Relaxed structures from a DFT study of interstitial H near the interface of amorphous HfO2 on amorphous Al2O3

They can include metastable forms and reference structures, such as a clean host or a free molecule. Learned potentials proposed many of the starting structures, and made any amorphous part.

A periodic cell (Al52HHf40O158, net moment 1 μB), relaxed in r2SCAN:
251
Lattice="11 0 0 0 11 0 0 0 23.3476" pbc="T T T"
Al 3.264 7.327 0.026
O 0.778 4.627 0.099
Hf 10.935 6.665 0.188
O 2.41 0.481 0.394
Hf 4.812 2.344 0.443
O 9.772 3.117 0.593
O 3.695 5.646 0.584
O 6.964 7.259 0.623
Hf 1.315 9.813 0.583
Hf 8.251 1.892 0.905
Hf 4.551 10.077 1.006
O 1.606 7.806 1.132
O 9.888 8.234 1.096
Hf 7.939 8.998 1.153
O 4.372 7.929 1.376
O 8.437 10.994 1.471
O 7.498 5.009 1.566
O 1.134 2.18 1.715
O 5.111 3.803 1.917
Hf 5.37 5.913 1.862
O 4.429 1.155 1.968
O 10.223 5.766 1.955
O 6.208 9.8 2.02
Hf 0.111 3.946 2.186
O 3.04 9.989 2.335
O 0.529 10.167 2.371
O 7.199 1.919 2.669
Hf 2.383 0.93 2.8
O 1.679 4.587 3.081
Hf 2.914 8.024 3.082
Hf 10.603 8.464 3.108
O 8.404 9.07 3.202
Hf 8.426 5.331 3.307
O 3.951 6.325 3.374
Hf 7.329 0.006 3.502
O 9.611 3.596 3.529
O 6.642 6.534 3.484
Hf 5.407 2.622 3.657
O 1.169 7.388 3.718
O 3.546 1.898 4.139
O 9.449 6.992 4.162
O 7.143 4.05 4.343
O 9.032 0.688 4.503
O 1.325 0.951 4.479
O 4.585 4.225 4.652
Hf 2.711 5.126 4.676
Hf 7.543 7.966 4.8
O 3.393 8.832 4.779
O 10.741 9.227 4.962
Hf 8.48 2.611 5.071
O 6.56 1.675 5.224
O 6.699 9.874 5.19
Hf 10.798 0.161 5.46
O 1.944 3.504 5.583
Hf 5.757 5.582 5.649
O 7.771 6.087 5.787
O 5.768 7.626 5.805
O 1.356 6.043 6.029
O 4.261 0.326 6.086
O 10.054 5.055 6.072
Hf 10.558 7.181 6.052
Hf 4.718 9.341 6.104
Hf 2.681 1.647 6.153
O 10.354 2.165 6.217
O 8.729 8.482 6.313
O 3.839 5.954 6.439
O 1.456 0.033 6.826
O 4.365 2.854 7.043
O 8.124 3.191 6.953
Hf 0.623 4.118 6.991
Hf 5.713 1.297 7.199
O 0.952 8.228 7.273
O 9.912 10.656 7.359
O 6.281 5.032 7.531
Hf 8.449 5.12 7.497
Hf 7.909 9.857 7.46
O 7.755 0.843 7.555
Hf 2.546 6.951 7.678
O 1.617 2.438 7.845
O 3.704 8.711 7.82
O 5.868 10.175 7.793
O 9.736 6.814 7.876
Hf 9.449 1.809 8.094
Hf 0.645 9.951 8.333
O 10.087 3.833 8.438
O 1.518 5.312 8.388
O 3.849 0.817 8.683
Hf 4.905 4.05 8.662
O 6.025 2.367 8.962
O 4.114 5.919 9.291
O 8.338 9.195 9.265
O 10.993 0.816 9.363
Hf 4.275 9.951 9.428
O 8.354 5.489 9.544
Hf 2.204 1.673 9.626
O 3.189 3.527 9.697
O 2.112 10.336 9.737
Hf 9.434 7.334 9.828
O 2.203 7.311 9.912
O 10.976 8.695 9.881
O 8.876 2.19 9.998
O 5.773 8.451 10.012
Hf 2.166 5.226 10.287
Hf 9.576 4.063 10.52
O 5.814 10.936 10.483
O 0.783 3.77 10.557
O 5.591 3.991 10.805
Hf 5.577 1.889 10.893
Hf 4.525 7.14 10.869
O 10.527 6.047 10.995
Hf 7.251 9.587 11.012
O 3.617 8.95 11.236
Hf 10.181 0.849 11.284
O 3.691 1.51 11.263
Hf 1.504 8.882 11.324
O 8.382 7.867 11.47
O 1.264 1.435 11.6
O 8.239 0.259 11.736
O 8.226 4.42 12.043
O 3.196 5.943 12.001
O 6.131 6.492 12.019
O 10.151 2.7 12.124
Al 6.497 4.753 12.057
O 10.966 10.101 12.076
Al 0.858 3.166 12.229
Al 2.722 1.191 12.736
O 6.456 2.048 12.705
Al 10.729 6.266 12.759
O 1.1 7.442 12.822
Al 7.482 7.325 12.947
O 6.829 9.078 12.966
O 0.63 4.768 13.095
O 2.11 10.435 13.211
Al 8.1 1.289 13.313
O 2.222 2.891 13.372
O 4.233 0.612 13.648
O 9.046 6.316 13.554
Al 2.708 6.591 13.614
O 9.806 0.699 13.664
O 6.555 4.561 13.846
Al 0.321 10.636 13.843
Al 8.346 4.499 13.951
O 3.521 8.167 13.999
Al 5.617 1.501 14.197
O 8.601 2.767 14.291
Al 3.557 9.99 14.257
O 7.012 0.426 14.522
O 4.344 5.827 14.488
Al 6.811 9.658 14.643
Al 1.505 4.06 14.671
O 6.726 7.277 14.716
O 0.842 1.157 14.891
Al 10.194 2.07 14.899
Al 4.873 7.492 15.014
Al 5.356 4.562 15.117
O 1.922 5.812 15.062
O 10.795 9.575 15.156
O 10.812 3.759 15.318
O 5.161 9.469 15.3
O 5.215 2.755 15.392
O 8.204 9.12 15.602
O 8.396 5.141 15.786
O 3.054 10.782 15.779
Al 8.179 7.239 15.862
Al 2.17 1.314 16.04
O 2.384 3.17 15.991
O 9.958 7.016 16.173
O 9.611 1.15 16.302
Al 9.304 10.355 16.309
Al 10.211 5.115 16.406
Al 0.038 8.393 16.44
O 4.293 7.312 16.684
Al 2.243 6.204 16.796
O 5.834 4.802 16.876
Al 4.343 10.283 16.995
O 1.605 7.875 17.115
Al 5.492 2.373 17.17
O 5.283 0.703 17.345
Al 7.622 4.561 17.312
O 0.692 5.434 17.322
O 7.251 2.76 17.408
O 7.318 7.102 17.456
Al 8.52 1.561 17.59
O 10.362 9.656 17.575
O 8.02 10.883 17.629
O 2.453 1.526 17.755
Al 2.519 3.359 17.785
Al 5.596 7.596 17.809
O 9.565 4.229 17.9
O 3.171 5.151 17.898
O 5.515 9.312 18.044
O 2.947 10.07 18.198
O 4.378 3.135 18.419
Al 4.886 4.942 18.445
Al 2.111 8.646 18.624
Al 6.892 10.166 18.733
O 1.14 3.498 18.95
Al 0.1 4.97 18.98
O 7.596 5.016 19.051
O 9.232 1.88 19.158
O 5.319 6.549 19.176
Al 7.945 6.846 19.232
Al 10.705 10.351 19.169
Al 2.686 0.516 19.259
O 9.693 6.681 19.259
O 7.619 8.724 19.516
O 0.85 0.596 19.591
Al 8.805 3.704 19.558
O 0.645 8.914 19.6
O 1.098 6.185 19.9
O 3.035 7.946 19.918
O 6.79 0.332 20.16
Al 0.961 2.285 20.224
Al 10.911 7.429 20.196
O 2.718 2.013 20.321
O 5.334 4.409 20.263
Al 3.936 3.234 20.44
O 9.469 10.513 20.399
O 10.231 4.141 20.547
O 3.795 10.69 20.517
Al 8.399 1.105 20.581
O 7.793 2.883 20.769
Al 2.647 6.374 20.753
Al 5.652 6.054 21.006
O 7.249 6.869 21.029
O 2.973 4.627 21.136
Al 3.932 8.937 21.129
Al 7.144 8.616 21.215
Al 5.315 0.292 21.258
O 5.051 2.239 21.445
O 5.613 9.355 21.49
Al 6.41 3.443 21.59
O 4.29 7.012 21.714
O 10.527 7.943 21.835
Al 9.821 9.591 21.885
O 0.532 2.438 21.976
O 8.88 1.149 22.321
Al 10.371 3.9 22.384
O 6.316 5.025 22.427
O 1.876 6.56 22.385
H 9.774 0.777 22.498
O 8.193 9.282 22.455
O 9.378 5.507 22.72
O 3.158 9.102 22.796
O 10.944 10.536 22.775
Al 2.532 4.774 22.909
O 5.296 0.388 23.04
O 6.754 2.651 23.241
O 3.002 3.067 23.242
Al 1.595 1.984 23.335
Al 7.702 5.759 23.294

A periodic cell (Al52HHf40O158, net moment 1 μB), relaxed in r2SCAN:
251
Lattice="11 0 0 0 11 0 0 0 23.3476" pbc="T T T"
Al 1.444 1.487 0.048
O 0.741 4.521 0.071
Hf 0.053 6.609 0.228
Hf 4.713 2.303 0.428
Hf 1.325 9.449 0.443
O 9.69 3.112 0.492
O 3.746 5.451 0.506
O 7.112 7.288 0.597
O 2.527 0.163 0.68
Hf 8.215 1.843 0.827
Hf 4.426 9.987 1.043
Hf 8.039 8.967 1.121
O 1.74 7.49 1.155
O 10.101 8.295 1.16
O 4.414 7.845 1.31
O 8.629 10.991 1.457
O 7.49 4.984 1.567
O 1.011 1.936 1.725
O 6.318 9.864 1.809
O 5.095 3.792 1.905
Hf 5.283 5.858 1.909
O 10.206 5.67 1.987
O 4.462 1.27 2.057
Hf 0.093 3.79 2.145
O 1.069 9.714 2.49
O 7.123 1.804 2.622
Hf 2.458 0.76 2.87
O 3.652 10.074 2.933
O 1.664 4.419 3.024
Hf 2.821 8.154 3.004
Hf 10.66 8.274 3.174
O 8.426 9.041 3.182
Hf 8.418 5.266 3.301
O 3.842 6.374 3.293
Hf 7.355 10.91 3.39
O 9.563 3.494 3.509
O 6.594 6.476 3.485
Hf 5.311 2.701 3.647
O 1.174 7.125 3.706
O 3.506 1.923 4.187
O 9.388 6.947 4.19
O 7.101 3.982 4.327
O 8.97 0.558 4.479
O 1.281 0.885 4.485
O 4.511 4.328 4.534
Hf 2.552 5.289 4.569
Hf 7.43 7.941 4.743
O 6.349 9.77 4.752
Hf 8.399 2.513 5.031
O 3.124 8.495 4.989
O 10.754 9.148 4.982
O 6.449 1.563 5.117
Hf 10.768 0.104 5.491
O 1.899 3.59 5.566
Hf 5.674 5.582 5.669
O 7.699 6.082 5.795
O 5.703 7.607 5.841
Hf 4.564 9.302 5.976
O 4.14 0.29 6.071
Hf 2.613 1.697 6.124
O 10.016 5.101 6.128
O 1.279 6.096 6.066
Hf 10.475 7.205 6.112
O 10.27 2.091 6.17
O 8.56 8.611 6.229
O 3.771 5.88 6.468
O 1.397 0.048 6.856
O 8.076 3.18 6.89
O 4.333 2.843 6.979
Hf 0.616 4.17 7.003
Hf 5.633 1.247 7.159
O 0.867 8.231 7.335
O 9.877 10.634 7.405
O 7.705 0.828 7.483
O 6.243 5.017 7.543
Hf 8.388 5.113 7.492
Hf 2.517 6.985 7.646
Hf 7.885 9.841 7.58
O 5.844 10.133 7.675
O 1.578 2.47 7.834
O 3.666 8.72 7.826
O 9.554 6.929 7.876
Hf 9.398 1.81 8.068
O 10.041 3.814 8.413
O 1.466 5.365 8.409
Hf 0.62 9.959 8.371
O 3.829 0.807 8.645
Hf 4.853 4.036 8.63
O 5.974 2.353 8.912
O 4.094 5.908 9.3
O 10.974 0.84 9.364
O 8.372 9.257 9.372
Hf 4.26 9.944 9.399
O 8.35 5.481 9.55
Hf 2.19 1.672 9.605
O 3.153 3.529 9.688
O 2.104 10.352 9.754
O 2.212 7.332 9.935
Hf 9.414 7.339 9.874
O 10.968 8.693 9.93
O 8.824 2.183 9.982
O 5.776 8.457 9.999
Hf 2.156 5.249 10.29
O 5.84 10.948 10.405
Hf 9.56 4.051 10.508
O 0.757 3.795 10.552
O 5.603 3.987 10.778
Hf 5.599 1.895 10.867
Hf 4.518 7.147 10.857
O 10.516 6.053 11.008
Hf 7.222 9.604 11.061
O 3.711 1.507 11.232
O 3.631 8.97 11.232
Hf 10.172 0.838 11.281
Hf 1.514 8.894 11.346
O 8.353 7.87 11.498
O 1.27 1.448 11.579
O 8.23 0.268 11.766
O 8.231 4.43 12.045
Al 6.498 4.753 12.046
O 3.196 5.953 12.008
O 6.118 6.495 12.023
O 10.14 2.686 12.105
O 10.968 10.119 12.099
Al 0.848 3.171 12.215
Al 2.735 1.21 12.711
O 6.465 2.077 12.694
Al 10.73 6.271 12.768
O 1.103 7.448 12.833
Al 7.462 7.322 12.972
O 6.808 9.087 13.001
O 0.609 4.762 13.101
O 2.12 10.457 13.207
Al 8.114 1.326 13.322
O 2.228 2.908 13.345
O 4.244 0.641 13.635
O 9.049 6.329 13.563
Al 2.728 6.612 13.619
O 9.808 0.72 13.688
O 6.563 4.584 13.844
Al 0.328 10.664 13.858
Al 8.352 4.529 13.958
O 3.533 8.194 14.003
Al 5.621 1.542 14.186
O 8.622 2.8 14.299
Al 3.569 10.018 14.252
O 7.015 0.47 14.529
O 4.358 5.859 14.497
Al 1.514 4.075 14.657
O 6.74 7.283 14.741
Al 6.825 9.708 14.664
O 0.86 1.188 14.882
Al 10.211 2.098 14.911
Al 4.888 7.524 15.021
Al 5.378 4.601 15.126
O 1.933 5.825 15.054
O 10.814 9.619 15.192
O 10.835 3.782 15.347
O 5.174 9.498 15.305
O 5.234 2.791 15.394
O 8.213 9.16 15.616
O 8.415 5.171 15.793
O 3.076 10.809 15.773
Al 8.204 7.275 15.87
Al 2.191 1.334 16.028
O 2.412 3.188 15.966
O 9.977 7.052 16.178
O 9.648 1.188 16.325
Al 9.324 10.389 16.338
Al 10.237 5.157 16.411
Al 0.058 8.424 16.466
O 4.327 7.346 16.693
Al 2.264 6.242 16.785
O 5.855 4.855 16.883
Al 4.371 10.293 16.986
O 1.637 7.913 17.106
Al 5.522 2.394 17.164
O 5.302 0.725 17.339
Al 7.639 4.647 17.34
O 0.71 5.51 17.328
O 7.269 2.827 17.414
O 7.381 7.131 17.484
Al 8.539 1.626 17.588
O 10.346 9.648 17.611
O 8.036 10.951 17.636
O 2.466 1.549 17.744
Al 2.539 3.39 17.751
Al 5.64 7.613 17.814
O 9.591 4.348 17.933
O 3.191 5.173 17.875
O 5.56 9.332 18.038
O 2.979 10.063 18.18
O 4.388 3.152 18.403
Al 4.897 4.97 18.443
Al 2.151 8.635 18.64
Al 6.911 10.216 18.733
O 1.146 3.563 18.897
Al 0.131 5.085 19
O 7.639 5.098 19.091
Al 2.702 0.494 19.236
O 9.221 1.997 19.155
O 5.352 6.562 19.167
Al 10.71 10.322 19.206
Al 8.037 6.938 19.276
O 0.852 0.604 19.518
O 9.774 6.791 19.472
O 7.707 8.82 19.517
Al 8.834 3.794 19.579
O 0.715 8.95 19.636
O 1.147 6.24 19.931
O 3.104 7.898 19.89
O 6.771 0.389 20.146
Al 0.973 2.291 20.075
O 5.355 4.413 20.245
O 2.705 1.997 20.286
Al 3.97 3.193 20.37
Al 0.03 7.533 20.429
O 9.517 10.688 20.418
O 3.796 10.654 20.512
Al 8.345 1.214 20.555
O 10.287 4.176 20.565
Al 2.719 6.306 20.748
O 7.848 2.979 20.831
Al 5.745 6.066 20.969
O 7.293 6.96 21.014
O 2.981 4.519 21.102
Al 3.997 8.882 21.104
Al 7.274 8.703 21.231
Al 5.295 0.283 21.273
O 5.067 2.22 21.387
O 5.679 9.365 21.483
Al 6.398 3.45 21.606
O 4.345 6.945 21.691
O 0.402 2.292 21.899
H 10.608 1.714 21.981
O 10.989 8.093 22.121
Al 9.68 10.509 22.174
O 8.791 1.058 22.301
Al 10.287 4.023 22.382
O 6.404 5.051 22.38
O 1.944 6.372 22.375
O 8.376 9.342 22.463
O 9.4 5.589 22.706
O 3.11 8.949 22.699
Al 2.504 4.581 22.872
O 0.234 10.967 22.917
O 5.118 0.377 23.047
O 6.663 2.635 23.246
O 2.802 2.784 23.196
Al 7.733 5.756 23.322
Al 3.318 7.157 23.336

A periodic cell (Al52HHf40O158, charge -1), relaxed in r2SCAN:
251
Lattice="11 0 0 0 11 0 0 0 23.3476" pbc="T T T"
O 6.62 2.783 0.004
Al 7.811 5.735 0.009
Al 3.356 7.144 0.025
O 0.771 4.508 0.147
H 9.861 0.945 0.199
Hf 0.081 6.539 0.28
Hf 1.257 9.48 0.276
Hf 4.726 2.273 0.444
O 9.568 3.208 0.491
O 3.803 5.429 0.518
O 2.467 0.161 0.562
O 7.1 7.264 0.587
Hf 8.225 1.746 0.729
Hf 4.51 9.993 1.012
Hf 8.071 8.92 1.086
O 1.78 7.597 1.17
O 10.019 8.159 1.176
O 4.424 7.805 1.366
O 0.974 1.92 1.614
O 7.455 5.022 1.619
O 8.497 10.905 1.593
O 6.277 9.765 1.847
Hf 5.372 5.803 1.866
O 4.435 1.124 2.032
O 5.048 3.747 1.985
O 10.171 5.596 2.024
Hf 0.042 3.734 2.124
O 0.811 9.902 2.274
O 7.082 1.761 2.643
Hf 2.324 0.716 2.731
O 3.389 9.914 2.686
O 1.612 4.387 3.049
Hf 2.892 7.962 3.08
Hf 10.635 8.401 3.144
O 8.43 8.99 3.195
Hf 8.448 5.253 3.349
O 3.891 6.238 3.338
Hf 7.36 10.878 3.362
O 9.537 3.455 3.542
O 6.575 6.447 3.532
Hf 5.286 2.599 3.656
O 1.137 7.224 3.683
O 3.456 1.808 4.13
O 9.432 6.951 4.189
O 7.074 3.957 4.349
O 1.226 0.844 4.42
O 8.933 0.531 4.525
O 4.5 4.188 4.628
Hf 2.604 5.1 4.596
Hf 7.459 7.913 4.75
O 6.34 9.717 4.755
Hf 8.366 2.49 5.039
O 3.216 8.454 4.989
O 10.76 9.167 4.999
O 6.421 1.553 5.183
Hf 10.746 0.113 5.488
O 1.876 3.48 5.567
Hf 5.72 5.526 5.625
O 7.758 6.02 5.746
O 5.755 7.55 5.908
O 1.344 6.04 6.026
Hf 4.64 9.254 6.023
O 4.155 0.234 6.085
Hf 2.614 1.604 6.085
O 10.064 5.073 6.121
Hf 10.54 7.167 6.066
O 10.282 2.08 6.19
O 8.576 8.585 6.242
O 3.822 5.784 6.514
O 1.405 0.012 6.825
O 8.104 3.165 6.903
O 4.3 2.789 6.986
Hf 0.629 4.116 7.015
Hf 5.63 1.226 7.184
O 0.921 8.198 7.312
O 9.889 10.622 7.423
O 7.708 0.819 7.524
O 6.284 4.987 7.514
Hf 8.426 5.099 7.479
Hf 2.563 6.937 7.643
Hf 7.909 9.829 7.578
O 5.866 10.106 7.693
O 1.59 2.417 7.84
O 9.61 6.905 7.853
O 3.697 8.679 7.854
Hf 9.409 1.793 8.081
O 10.062 3.803 8.421
O 1.487 5.335 8.4
Hf 0.639 9.924 8.355
Hf 4.835 4.043 8.567
O 3.856 0.784 8.673
O 5.969 2.381 8.903
O 4.098 5.908 9.29
O 10.985 0.816 9.375
O 8.375 9.23 9.365
Hf 4.276 9.925 9.42
O 8.364 5.481 9.535
Hf 2.2 1.653 9.612
O 3.17 3.514 9.688
O 2.111 10.335 9.745
O 2.208 7.311 9.939
Hf 9.418 7.327 9.855
O 10.975 8.685 9.916
O 8.842 2.184 9.993
O 5.785 8.455 10.02
Hf 2.167 5.237 10.292
O 5.852 10.958 10.416
Hf 9.569 4.053 10.514
O 0.766 3.795 10.558
O 5.602 4.004 10.781
Hf 5.579 1.918 10.856
Hf 4.526 7.133 10.862
O 10.52 6.052 11.004
Hf 7.238 9.61 11.064
O 3.631 8.954 11.233
Hf 10.185 0.842 11.292
O 3.707 1.496 11.253
Hf 1.512 8.888 11.346
O 8.365 7.868 11.492
O 1.272 1.453 11.591
O 8.241 0.273 11.766
O 8.241 4.441 12.042
Al 6.507 4.757 12.047
O 3.2 5.947 12.009
O 6.129 6.502 12.024
O 10.15 2.699 12.115
O 10.964 10.111 12.107
Al 0.856 3.183 12.227
Al 2.727 1.219 12.733
O 6.452 2.082 12.685
Al 10.736 6.278 12.763
O 1.106 7.451 12.829
Al 7.474 7.333 12.973
O 6.824 9.098 12.998
O 0.626 4.779 13.104
O 2.115 10.456 13.2
Al 8.11 1.336 13.319
O 2.234 2.924 13.354
O 9.063 6.343 13.558
Al 2.732 6.61 13.626
O 4.221 0.658 13.676
O 9.811 0.728 13.687
O 6.579 4.607 13.843
Al 0.327 10.664 13.875
Al 8.365 4.549 13.966
O 3.522 8.2 13.989
Al 5.61 1.56 14.194
O 8.624 2.813 14.29
Al 3.554 10.017 14.257
O 7.008 0.485 14.516
O 4.365 5.883 14.474
Al 1.519 4.089 14.68
O 6.744 7.301 14.74
Al 6.827 9.722 14.665
O 0.868 1.203 14.872
Al 10.217 2.118 14.906
Al 4.884 7.548 15.01
Al 5.387 4.638 15.122
O 1.945 5.841 15.076
O 10.828 9.643 15.239
O 10.829 3.81 15.342
O 5.166 9.495 15.28
O 5.207 2.841 15.362
O 8.232 9.179 15.597
O 8.421 5.214 15.784
O 3.014 10.759 15.782
Al 8.209 7.304 15.879
Al 2.186 1.326 16.046
O 2.394 3.187 15.988
O 9.981 7.086 16.218
O 9.657 1.216 16.318
Al 10.249 5.188 16.433
Al 9.332 10.416 16.353
Al 0.052 8.464 16.545
O 4.291 7.363 16.676
Al 2.281 6.267 16.818
O 5.856 4.927 16.87
Al 4.328 10.286 16.985
Al 5.49 2.401 17.123
O 5.267 0.731 17.187
O 1.621 7.927 17.184
O 7.229 2.859 17.305
Al 7.639 4.661 17.318
O 0.73 5.508 17.351
Al 8.488 1.661 17.526
O 7.37 7.202 17.485
O 7.994 10.981 17.552
O 2.508 1.546 17.75
O 10.336 9.713 17.671
Al 2.546 3.386 17.78
Al 5.612 7.62 17.8
O 9.582 4.384 17.917
O 3.206 5.172 17.887
O 5.542 9.341 18.015
O 2.974 10.068 18.221
O 4.428 3.163 18.403
Al 4.918 4.98 18.457
Al 2.112 8.668 18.722
Al 6.901 10.236 18.672
O 1.174 3.55 18.945
Al 0.17 5.068 19.034
O 9.071 2.082 19.096
O 7.625 5.145 19.056
O 5.321 6.591 19.167
Al 2.708 0.509 19.267
Al 8.052 7 19.254
Al 10.678 10.402 19.302
O 0.874 0.649 19.536
O 9.776 6.863 19.489
O 7.766 8.919 19.503
Al 8.829 3.858 19.579
O 0.669 8.998 19.707
O 6.647 0.48 19.951
O 1.161 6.266 19.959
O 3.083 7.941 19.968
Al 1.015 2.313 20.198
O 2.772 2.003 20.294
O 5.384 4.444 20.265
Al 4.018 3.21 20.399
Al 8.188 1.293 20.486
O 10.278 4.26 20.53
Al 0.03 7.546 20.484
O 9.463 10.923 20.461
O 3.822 10.656 20.551
Al 2.732 6.318 20.788
O 7.891 3.076 20.894
Al 5.782 6.11 20.969
O 7.304 7.036 20.959
O 3.016 4.534 21.113
Al 4.054 8.902 21.143
Al 7.372 8.775 21.228
Al 5.349 0.316 21.258
O 5.119 2.246 21.423
O 5.755 9.408 21.496
Al 6.429 3.498 21.686
O 4.381 6.981 21.717
O 0.466 2.438 21.901
O 8.029 0.895 22.229
O 0.125 8.027 22.195
Al 10.365 3.907 22.347
Al 9.557 10.873 22.263
O 6.462 5.13 22.382
O 1.995 6.337 22.435
O 8.512 9.352 22.476
O 0.356 10.84 22.533
O 9.468 5.596 22.711
O 3.19 8.963 22.787
Al 2.533 4.554 22.893
O 5.161 0.38 23.045
Al 1.376 1.51 23.219
O 2.854 2.786 23.206
